Relaxed point defects in EuMgPd (Pnma)

Each is one defect in a periodic cell, named by the atoms that it adds and removes. Nearby atoms may have rearranged, and its site needn't be the most stable one. Unless it was free, the lattice is the bulk crystal's, which may come from another functional.

One interstitial H atom (Eu12HMg12Pd12, net moment 85.3 μB), relaxed in r2SCAN with the lattice free:
37
Lattice="0.0041 -0.0001 8.6436 7.4795 -8.7273 0.0037 0.0023 13.0893 8.6434" pbc="T T T"
Pd 5.46 -5.427 1.01
Eu 0.262 1.109 1.479
Eu 4.002 -3.258 2.755
Pd 1.725 -1.074 3.205
Mg 6.521 -5.435 3.736
Mg 1.029 1.104 4.792
Mg 1.036 5.456 4.795
Pd 5.78 -3.262 5.358
Pd 5.81 1.077 5.37
Eu 3.511 -1.081 5.8
Eu 3.56 3.279 5.837
Eu 7.259 -5.439 7.07
Eu 7.263 -1.09 7.075
Pd 2.053 1.098 7.538
Pd 2.057 5.465 7.538
Mg 4.766 -3.257 8.075
Mg 4.784 1.076 8.086
Mg 4.779 5.484 8.086
Mg 2.752 -1.082 9.121
Mg 2.757 3.28 9.111
Mg 2.748 7.649 9.116
Pd 5.515 3.278 9.604
Pd 5.489 -1.094 9.672
Eu 0.263 5.459 10.118
Eu 0.278 9.825 10.131
Eu 4.043 1.083 11.395
Eu 4.028 5.479 11.393
Pd 1.734 7.64 11.848
Pd 1.781 3.278 11.873
H 3.545 3.281 12.108
Mg 6.502 -1.096 12.409
Mg 6.469 3.285 12.407
Mg 1.037 9.832 13.434
Pd 5.802 5.484 14.017
Eu 3.518 7.649 14.439
Eu 7.269 3.283 15.721
Pd 2.051 9.829 16.163

One interstitial O atom (Eu24Mg24OPd24, net moment 169.9 μB), relaxed in r2SCAN with the lattice free:
73
Lattice="-7.492 0 8.676 0.0187 0 17.368 0 12.9954 0" pbc="T T T"
Mg -0.998 3.246 3.836
Mg -0.998 7.56 3.836
Mg -1.023 11.901 3.806
Pd -1.712 1.085 5.42
Pd -1.703 5.403 5.445
Pd -1.712 9.722 5.42
Eu -3.982 3.25 5.877
Eu -3.982 7.556 5.877
Eu -3.969 11.901 5.862
Eu -0.215 11.901 7.117
Eu -0.223 3.242 7.161
Eu -0.223 7.564 7.161
Pd -5.441 1.086 7.592
Pd -5.431 5.403 7.618
Pd -5.441 9.72 7.592
Mg -2.71 1.092 8.15
Mg -2.709 5.403 8.185
Mg -2.71 9.714 8.15
Mg -4.72 3.22 9.233
Mg -4.72 7.587 9.233
Mg -4.759 11.901 9.151
Pd -1.934 11.901 9.552
Pd -1.993 3.235 9.782
Pd -1.993 7.572 9.782
Eu -7.251 1.086 10.215
Eu -7.214 5.403 10.226
Eu -7.251 9.721 10.215
Eu -3.453 0.935 11.516
Eu -3.472 5.403 11.504
Eu -3.453 9.872 11.516
Pd -5.757 3.226 11.946
Pd -5.757 7.58 11.946
Pd -5.91 11.901 11.887
Mg -0.993 3.225 12.516
Mg -0.993 7.581 12.516
O -3.029 11.901 12.507
Mg -1.056 11.901 12.597
Mg -6.466 1.067 13.536
Mg -6.459 5.403 13.536
Mg -6.466 9.739 13.536
Pd -1.69 5.403 14.122
Pd -1.611 1.186 14.268
Pd -1.611 9.621 14.268
Eu -3.972 3.241 14.549
Eu -3.972 7.566 14.549
Eu -3.912 11.901 14.587
Eu -0.202 3.256 15.867
Eu -0.202 7.551 15.867
Eu -0.191 11.901 15.908
Pd -5.441 1.095 16.285
Pd -5.438 5.403 16.271
Pd -5.441 9.712 16.285
Mg -2.71 1.1 16.88
Mg -2.708 5.403 16.853
Mg -2.71 9.706 16.88
Mg -4.732 3.254 17.889
Mg -4.732 7.552 17.889
Mg -4.744 11.901 17.89
Pd -2.003 3.258 18.482
Pd -2.003 7.548 18.482
Pd -2.036 11.901 18.452
Eu -7.199 1.076 18.883
Eu -7.225 5.403 18.903
Eu -7.199 9.73 18.883
Eu -3.488 1.077 20.186
Eu -3.47 5.403 20.194
Eu -3.488 9.729 20.186
Pd -5.747 3.244 20.624
Pd -5.747 7.562 20.624
Pd -5.819 11.901 20.627
Mg -6.46 1.067 22.232
Mg -6.457 5.403 22.227
Mg -6.46 9.739 22.232

One interstitial F atom (Eu24FMg24Pd24, net moment 170 μB), relaxed in r2SCAN with the lattice free:
73
Lattice="-7.4943 0 8.6788 0.0136 0 17.3693 0 13.0137 0" pbc="T T T"
Mg -1.017 3.268 3.828
Mg -1.022 7.602 3.818
Mg -1.022 11.946 3.818
Pd -1.728 1.107 5.429
Pd -1.728 5.429 5.429
Pd -1.693 9.774 5.423
Eu -4.006 3.268 5.86
Eu -3.994 7.595 5.863
Eu -3.994 11.953 5.863
Eu -0.251 3.268 7.152
Eu -0.269 7.594 7.164
Eu -0.269 11.955 7.164
Pd -5.472 1.116 7.575
Pd -5.472 5.419 7.575
Pd -5.449 9.774 7.589
Mg -2.73 9.774 8.135
Mg -2.744 1.114 8.162
Mg -2.744 5.421 8.162
Mg -4.765 3.268 9.198
Mg -4.766 7.584 9.171
Mg -4.766 11.965 9.171
Pd -2.038 3.268 9.779
Pd -2.033 7.593 9.758
Pd -2.033 11.956 9.758
Eu -7.265 1.115 10.194
Eu -7.265 5.42 10.194
Eu -7.281 9.774 10.151
Eu -3.506 9.774 11.405
Eu -3.504 1.098 11.498
Eu -3.504 5.437 11.498
Pd -5.858 7.511 11.81
Pd -5.858 12.038 11.81
Pd -5.785 3.268 11.933
Mg -1.018 3.268 12.512
Mg -1.011 7.611 12.515
Mg -1.011 11.938 12.515
Mg -6.487 1.092 13.539
Mg -6.487 5.443 13.539
Mg -6.51 9.774 13.478
F -4.517 9.774 13.545
Pd -1.72 1.091 14.112
Pd -1.72 5.444 14.112
Pd -1.563 9.774 14.167
Eu -4.003 3.268 14.549
Eu -3.998 7.636 14.569
Eu -3.998 11.913 14.569
Eu -0.254 3.268 15.829
Eu -0.233 7.589 15.842
Eu -0.233 11.96 15.842
Pd -5.471 1.102 16.275
Pd -5.471 5.433 16.275
Pd -5.531 9.774 16.47
Mg -2.742 1.104 16.845
Mg -2.742 5.431 16.845
Mg -2.725 9.774 16.885
Mg -4.764 3.268 17.879
Mg -4.762 7.583 17.9
Mg -4.762 11.966 17.9
Pd -2.037 3.268 18.456
Pd -2.035 7.591 18.459
Pd -2.035 11.958 18.459
Eu -7.253 1.104 18.895
Eu -7.253 5.431 18.895
Eu -7.252 9.774 18.918
Eu -3.499 1.109 20.182
Eu -3.499 5.426 20.182
Eu -3.506 9.774 20.185
Pd -5.779 3.268 20.614
Pd -5.771 7.594 20.629
Pd -5.771 11.955 20.629
Mg -6.482 1.105 22.218
Mg -6.482 5.43 22.218
Mg -6.447 9.774 22.235

One interstitial He atom (Eu24HeMg24Pd24, net moment 170 μB), relaxed in r2SCAN with the lattice free:
73
Lattice="-7.4914 0 8.6628 0.0024 0 17.3277 0 13.0415 0" pbc="T T T"
Mg -1.02 3.274 3.841
Mg -1.02 7.594 3.841
Mg -1.02 11.955 3.831
Pd -1.723 1.096 5.434
Pd -1.721 5.434 5.442
Pd -1.723 9.772 5.434
Eu -3.999 3.272 5.872
Eu -3.999 7.596 5.872
Eu -4 11.955 5.867
Eu -0.252 11.955 7.15
Eu -0.248 3.268 7.155
Eu -0.248 7.6 7.155
Pd -5.439 1.09 7.584
Pd -5.466 5.434 7.599
Pd -5.439 9.777 7.584
Mg -2.719 1.104 8.157
Mg -2.736 5.434 8.168
Mg -2.719 9.764 8.157
Mg -4.755 3.263 9.196
Mg -4.755 7.605 9.196
Mg -4.627 11.955 9.189
He -7.102 11.955 9.251
Pd -2.029 3.268 9.767
Pd -2.029 7.599 9.767
Pd -1.985 11.955 9.756
Eu -7.244 1.136 10.228
Eu -7.243 5.434 10.202
Eu -7.244 9.732 10.228
Eu -3.499 1.096 11.485
Eu -3.5 5.434 11.492
Eu -3.499 9.772 11.485
Pd -5.781 3.267 11.933
Pd -5.781 7.601 11.933
Pd -5.749 11.955 11.982
Mg -1.015 3.271 12.498
Mg -1.015 7.597 12.498
Mg -1.024 11.955 12.453
Mg -6.487 1.094 13.534
Mg -6.484 5.434 13.531
Mg -6.487 9.774 13.534
Pd -1.726 1.088 14.076
Pd -1.718 5.434 14.106
Pd -1.726 9.78 14.076
Eu -3.997 3.261 14.542
Eu -3.997 7.607 14.542
Eu -4.005 11.955 14.543
Eu -0.285 11.955 15.697
Eu -0.25 3.25 15.821
Eu -0.25 7.618 15.821
Pd -5.473 1.094 16.26
Pd -5.46 5.434 16.259
Pd -5.473 9.774 16.26
Mg -2.74 1.079 16.836
Mg -2.729 5.434 16.828
Mg -2.74 9.789 16.836
Mg -4.756 3.264 17.857
Mg -4.756 7.604 17.857
Mg -4.807 11.955 17.863
Pd -2.029 3.257 18.433
Pd -2.029 7.611 18.433
Pd -2.192 11.955 18.473
Eu -7.247 1.107 18.866
Eu -7.242 5.434 18.866
Eu -7.247 9.761 18.866
Eu -3.498 5.434 20.145
Eu -3.513 1.099 20.162
Eu -3.513 9.769 20.162
Pd -5.779 3.271 20.59
Pd -5.779 7.597 20.59
Pd -5.795 11.955 20.595
Mg -6.481 1.1 22.178
Mg -6.487 5.434 22.198
Mg -6.481 9.768 22.178

One interstitial Cu atom (CuEu24Mg24Pd24, net moment 170.5 μB), relaxed in r2SCAN with the lattice free:
73
Lattice="7.449 0 8.6253 0.0302 -0.0001 -17.2765 0 13.2113 0" pbc="T T T"
Eu 0.295 1.09 -15.781
Eu 0.295 5.521 -15.781
Eu 0.27 9.911 -15.794
Pd 1.727 3.305 -14.082
Pd 1.741 7.656 -14.056
Pd 1.741 12.166 -14.056
Mg 0.966 1.168 -12.482
Mg 0.966 5.442 -12.482
Mg 1.046 9.911 -12.499
Eu 3.501 3.305 -11.456
Eu 3.506 7.279 -11.487
Cu 3.442 9.911 -11.547
Eu 3.506 12.543 -11.487
Pd 2.017 1.163 -9.676
Pd 2.017 5.447 -9.676
Pd 1.954 9.911 -9.562
Mg 4.728 9.911 -9.225
Mg 4.798 1.159 -9.116
Mg 4.798 5.451 -9.116
Mg 2.754 3.305 -8.094
Mg 2.738 7.695 -8.145
Mg 2.738 12.127 -8.145
Pd 5.456 7.716 -7.617
Pd 5.456 12.106 -7.617
Pd 5.479 3.305 -7.549
Eu 0.265 1.102 -7.122
Eu 0.265 5.508 -7.122
Eu 0.232 9.911 -7.057
Eu 4.006 9.911 -5.891
Eu 3.998 1.086 -5.849
Eu 3.998 5.524 -5.849
Pd 1.742 3.305 -5.396
Pd 1.75 7.699 -5.402
Pd 1.75 12.123 -5.402
Mg 6.444 3.305 -4.877
Mg 6.48 7.713 -4.875
Mg 6.48 12.109 -4.875
Mg 1.056 1.102 -3.815
Mg 1.056 5.508 -3.815
Mg 1.073 9.911 -3.812
Pd 5.747 1.099 -3.271
Pd 5.747 5.511 -3.271
Pd 5.797 9.911 -3.281
Eu 3.508 3.305 -2.819
Eu 3.518 7.721 -2.811
Eu 3.518 12.101 -2.811
Eu 7.241 7.713 -1.553
Eu 7.241 12.109 -1.553
Eu 7.199 3.305 -1.539
Pd 2.042 1.092 -1.098
Pd 2.042 5.518 -1.098
Pd 2.046 9.911 -1.08
Mg 4.754 1.093 -0.558
Mg 4.754 5.517 -0.558
Mg 4.767 9.911 -0.537
Mg 2.725 3.305 0.465
Mg 2.735 7.711 0.499
Mg 2.735 12.11 0.499
Pd 5.454 3.305 1.024
Pd 5.45 7.699 1.044
Pd 5.45 12.123 1.044
Eu 3.993 1.149 2.722
Eu 3.993 5.462 2.722
Eu 3.968 9.911 2.786
Mg 6.481 3.305 3.757
Mg 6.463 7.681 3.78
Mg 6.463 12.141 3.78
Pd 5.849 9.911 5.282
Pd 5.805 1.167 5.366
Pd 5.805 5.443 5.366
Eu 7.244 3.305 7.092
Eu 7.209 7.713 7.075
Eu 7.209 12.108 7.075

One interstitial B atom (BEu24Mg24Pd24, net moment 171.2 μB), relaxed in r2SCAN with the lattice free:
73
Lattice="-7.4428 0 8.6297 0.0013 0 17.2604 0 13.2005 0" pbc="T T T"
Mg -1.043 3.294 3.774
Mg -0.967 7.717 3.799
Mg -0.967 12.073 3.799
Pd -1.724 1.08 5.372
Pd -1.724 5.509 5.372
Pd -1.613 9.895 5.381
Eu -3.958 3.294 5.811
Eu -3.955 7.728 5.825
Eu -3.955 12.061 5.825
Eu -0.269 3.294 7.109
Eu -0.223 7.699 7.095
Eu -0.223 12.09 7.095
Pd -5.415 1.082 7.531
Pd -5.415 5.507 7.531
Pd -5.422 9.895 7.561
Mg -2.706 1.077 8.074
Mg -2.706 5.512 8.074
Mg -2.698 9.895 8.117
Mg -4.726 3.294 9.091
Mg -4.714 7.696 9.133
Mg -4.714 12.093 9.133
Pd -2.002 3.294 9.655
Pd -2.011 7.692 9.694
Pd -2.011 12.098 9.694
Eu -7.19 1.097 10.118
Eu -7.19 5.492 10.118
Eu -7.186 9.895 10.145
Eu -3.456 1.148 11.35
Eu -3.456 5.441 11.35
Eu -3.513 9.895 11.476
Pd -5.75 3.294 11.822
Pd -5.742 7.615 11.813
Pd -5.742 12.175 11.813
Mg -0.969 3.294 12.384
Mg -1.008 7.686 12.429
Mg -1.008 12.104 12.429
Mg -6.504 1.165 13.422
Mg -6.504 5.424 13.422
Mg -6.245 9.895 13.454
Pd -1.656 1.156 13.993
Pd -1.656 5.433 13.993
Pd -1.884 9.895 14.005
Eu -3.973 3.294 14.447
Eu -3.982 7.321 14.367
Eu -3.982 12.468 14.367
B -3.88 9.895 14.587
Eu -0.219 3.294 15.715
Eu -0.243 7.687 15.725
Eu -0.243 12.102 15.725
Pd -5.301 9.895 16.091
Pd -5.446 1.148 16.209
Pd -5.446 5.441 16.209
Mg -2.685 9.895 16.73
Mg -2.69 1.134 16.771
Mg -2.69 5.455 16.771
Mg -4.708 7.702 17.726
Mg -4.708 12.088 17.726
Mg -4.715 3.295 17.803
Pd -2.006 3.295 18.348
Pd -1.996 7.699 18.321
Pd -1.996 12.09 18.321
Eu -7.184 1.078 18.772
Eu -7.184 5.511 18.772
Eu -7.215 9.895 18.805
Eu -3.469 1.062 20.05
Eu -3.469 5.527 20.05
Eu -3.459 9.895 20.049
Pd -5.711 3.295 20.499
Pd -5.722 7.71 20.486
Pd -5.722 12.08 20.486
Mg -6.401 1.082 22.072
Mg -6.401 5.507 22.072
Mg -6.473 9.895 22.098

One interstitial N atom (Eu24Mg24NPd24, net moment 170.2 μB), relaxed in r2SCAN with the lattice free:
73
Lattice="-7.4362 0 8.672 0.0441 0 17.382 0 13.0205 0" pbc="T T T"
Mg -1.005 3.264 3.819
Mg -1.005 7.595 3.819
Mg -0.984 11.94 3.886
Pd -1.712 5.43 5.421
Pd -1.696 1.112 5.47
Pd -1.696 9.748 5.47
Eu -3.977 3.255 5.867
Eu -3.977 7.604 5.867
Eu -3.979 11.94 5.877
Eu -0.244 3.27 7.153
Eu -0.244 7.589 7.153
Eu -0.23 11.94 7.188
Pd -5.453 1.08 7.584
Pd -5.435 5.43 7.586
Pd -5.453 9.779 7.584
Mg -2.72 1.089 8.17
Mg -2.719 5.43 8.163
Mg -2.72 9.77 8.17
Mg -4.734 3.25 9.186
Mg -4.734 7.609 9.186
Mg -4.747 11.94 9.183
Pd -2.003 3.266 9.761
Pd -2.003 7.593 9.761
Pd -2.015 11.94 9.767
Eu -7.195 1.076 10.228
Eu -7.207 5.43 10.191
Eu -7.195 9.783 10.228
Eu -3.461 1.093 11.487
Eu -3.467 5.43 11.474
Eu -3.461 9.766 11.487
Pd -5.726 3.263 11.92
Pd -5.726 7.596 11.92
Pd -5.711 11.94 11.927
Mg -0.965 3.29 12.482
Mg -0.965 7.569 12.482
Mg -0.965 11.94 12.482
Mg -6.409 1.089 13.543
Mg -6.43 5.43 13.527
Mg -6.409 9.77 13.543
Pd -1.662 1.155 13.992
Pd -1.662 9.704 13.992
Pd -1.674 5.43 14.112
Eu -3.94 3.289 14.543
Eu -3.94 7.57 14.543
Eu -3.881 11.94 14.6
Eu -0.22 3.244 15.835
Eu -0.22 7.615 15.835
Eu -0.389 11.94 15.849
Pd -5.491 1.161 16.235
Pd -5.491 9.698 16.235
Pd -5.393 5.43 16.286
N -2.726 11.94 16.689
Mg -2.723 1.023 16.768
Mg -2.723 9.836 16.768
Mg -2.672 5.43 16.872
Mg -4.614 11.94 17.751
Mg -4.672 3.231 17.879
Mg -4.672 7.628 17.879
Pd -1.976 3.196 18.426
Pd -1.976 7.663 18.426
Pd -1.914 11.94 18.698
Eu -7.153 1.084 18.887
Eu -7.145 5.43 18.872
Eu -7.153 9.775 18.887
Eu -3.413 1.086 20.222
Eu -3.432 5.43 20.181
Eu -3.413 9.773 20.222
Pd -5.684 3.258 20.617
Pd -5.684 7.601 20.617
Pd -5.658 11.94 20.558
Mg -6.395 1.067 22.216
Mg -6.393 5.43 22.215
Mg -6.395 9.792 22.216

One interstitial Cl atom (ClEu24Mg24Pd24, net moment 170.6 μB), relaxed in r2SCAN with the lattice free:
73
Lattice="7.4649 0 8.7329 0.0679 0 -17.5241 0 13.0591 0" pbc="T T T"
Eu 0.295 5.422 -15.974
Eu 0.295 9.778 -15.974
Eu 0.295 1.071 -15.943
Pd 1.764 3.253 -14.231
Pd 1.759 7.6 -14.247
Pd 1.764 11.948 -14.231
Mg 1.06 1.071 -12.593
Mg 1.063 5.43 -12.621
Mg 1.063 9.771 -12.621
Eu 3.508 3.251 -11.588
Eu 3.556 7.6 -11.607
Eu 3.508 11.95 -11.588
Cl 5.4 1.071 -10.963
Pd 2.085 5.43 -9.878
Pd 2.085 9.771 -9.878
Pd 1.974 1.071 -9.769
Mg 4.801 5.394 -9.274
Mg 4.801 9.807 -9.274
Mg 4.536 1.071 -8.77
Mg 2.832 7.6 -8.275
Mg 2.713 3.3 -8.172
Mg 2.713 11.901 -8.172
Pd 5.512 7.6 -7.675
Pd 5.476 3.278 -7.571
Pd 5.476 11.923 -7.571
Eu 0.309 5.544 -7.284
Eu 0.309 9.657 -7.284
Eu 0.236 1.071 -7.131
Eu 4.026 5.442 -5.902
Eu 4.026 9.758 -5.902
Eu 4.041 1.071 -5.73
Pd 1.777 3.323 -5.458
Pd 1.766 7.6 -5.497
Pd 1.777 11.878 -5.458
Mg 6.524 3.266 -4.874
Mg 6.511 7.6 -4.924
Mg 6.524 11.935 -4.874
Mg 1.244 1.071 -3.884
Mg 1.033 5.486 -3.859
Mg 1.033 9.714 -3.859
Pd 5.809 1.071 -3.251
Pd 5.802 5.445 -3.281
Pd 5.802 9.756 -3.281
Eu 3.537 3.316 -2.807
Eu 3.524 7.6 -2.824
Eu 3.537 11.885 -2.807
Eu 7.269 7.6 -1.603
Eu 7.256 3.27 -1.541
Eu 7.256 11.931 -1.541
Pd 2.041 1.071 -1.106
Pd 2.01 5.446 -1.107
Pd 2.01 9.754 -1.107
Mg 4.771 1.071 -0.578
Mg 4.761 5.459 -0.518
Mg 4.761 9.742 -0.518
Mg 2.699 3.287 0.474
Mg 2.702 7.6 0.511
Mg 2.699 11.914 0.474
Pd 5.442 3.299 1.006
Pd 5.442 11.902 1.006
Pd 5.443 7.6 1.079
Eu 3.876 1.071 2.625
Eu 3.938 5.445 2.821
Eu 3.938 9.755 2.821
Mg 6.524 3.512 3.663
Mg 6.524 11.688 3.663
Mg 6.456 7.6 3.831
Pd 6.2 1.071 4.265
Pd 5.742 5.431 5.468
Pd 5.742 9.769 5.468
Eu 7.239 3.254 7.15
Eu 7.19 7.6 7.207
Eu 7.239 11.947 7.15

One interstitial Al atom (AlEu24Mg24Pd24, net moment 171.1 μB), relaxed in r2SCAN with the lattice free:
73
Lattice="-7.4825 0 8.6384 0.0255 0.0001 17.2986 0 13.2394 0" pbc="T T T"
Mg -1.042 12.132 3.767
Mg -1.029 3.371 3.895
Mg -1.029 7.654 3.895
Pd -1.698 1.105 5.393
Pd -1.698 9.92 5.393
Pd -1.71 5.513 5.465
Eu -3.96 12.132 5.82
Eu -3.98 3.288 5.852
Eu -3.98 7.738 5.852
Eu -0.231 12.132 7.09
Eu -0.224 3.314 7.173
Eu -0.224 7.712 7.173
Pd -5.42 1.157 7.569
Pd -5.412 5.513 7.55
Pd -5.42 9.868 7.569
Mg -2.701 1.1 8.127
Mg -2.683 5.513 8.133
Mg -2.701 9.926 8.127
Mg -4.647 3.376 9.149
Mg -4.647 7.65 9.149
Mg -4.68 12.132 9.097
Pd -1.964 3.313 9.74
Pd -1.964 7.712 9.74
Pd -2.001 12.132 9.73
Eu -7.209 1.569 10.148
Eu -7.209 9.456 10.148
Pd -7.101 12.132 10.107
Eu -7.192 5.513 10.19
Eu -3.404 1.174 11.464
Eu -3.421 5.513 11.48
Eu -3.404 9.852 11.464
Pd -5.704 3.386 11.965
Pd -5.704 7.639 11.965
Al -5.63 12.132 12.034
Mg -0.95 3.317 12.467
Mg -0.95 7.709 12.467
Mg -1 12.132 12.481
Mg -6.445 1.198 13.545
Mg -6.445 9.828 13.545
Mg -6.448 5.513 13.556
Pd -1.666 5.513 14.049
Pd -1.66 1.127 14.07
Pd -1.66 9.898 14.07
Eu -3.942 3.321 14.53
Eu -3.942 7.704 14.53
Eu -3.882 12.132 14.626
Eu -0.208 3.358 15.744
Eu -0.208 7.667 15.744
Eu -0.181 12.132 15.806
Pd -5.443 1.129 16.262
Pd -5.427 5.513 16.256
Pd -5.443 9.897 16.261
Mg -2.699 1.148 16.802
Mg -2.707 5.513 16.788
Mg -2.699 9.878 16.802
Mg -4.747 3.317 17.835
Mg -4.747 7.709 17.835
Mg -4.814 12.132 17.831
Pd -2.198 12.132 18.259
Pd -2.044 3.379 18.392
Pd -2.044 7.647 18.392
Eu -7.216 1.095 18.836
Eu -7.198 5.513 18.835
Eu -7.216 9.93 18.836
Eu -3.468 1.104 20.091
Eu -3.48 5.513 20.125
Eu -3.468 9.922 20.091
Pd -5.728 3.299 20.557
Pd -5.728 7.727 20.557
Pd -5.755 12.132 20.569
Mg -6.406 5.513 22.125
Mg -6.433 1.096 22.151
Mg -6.433 9.929 22.151
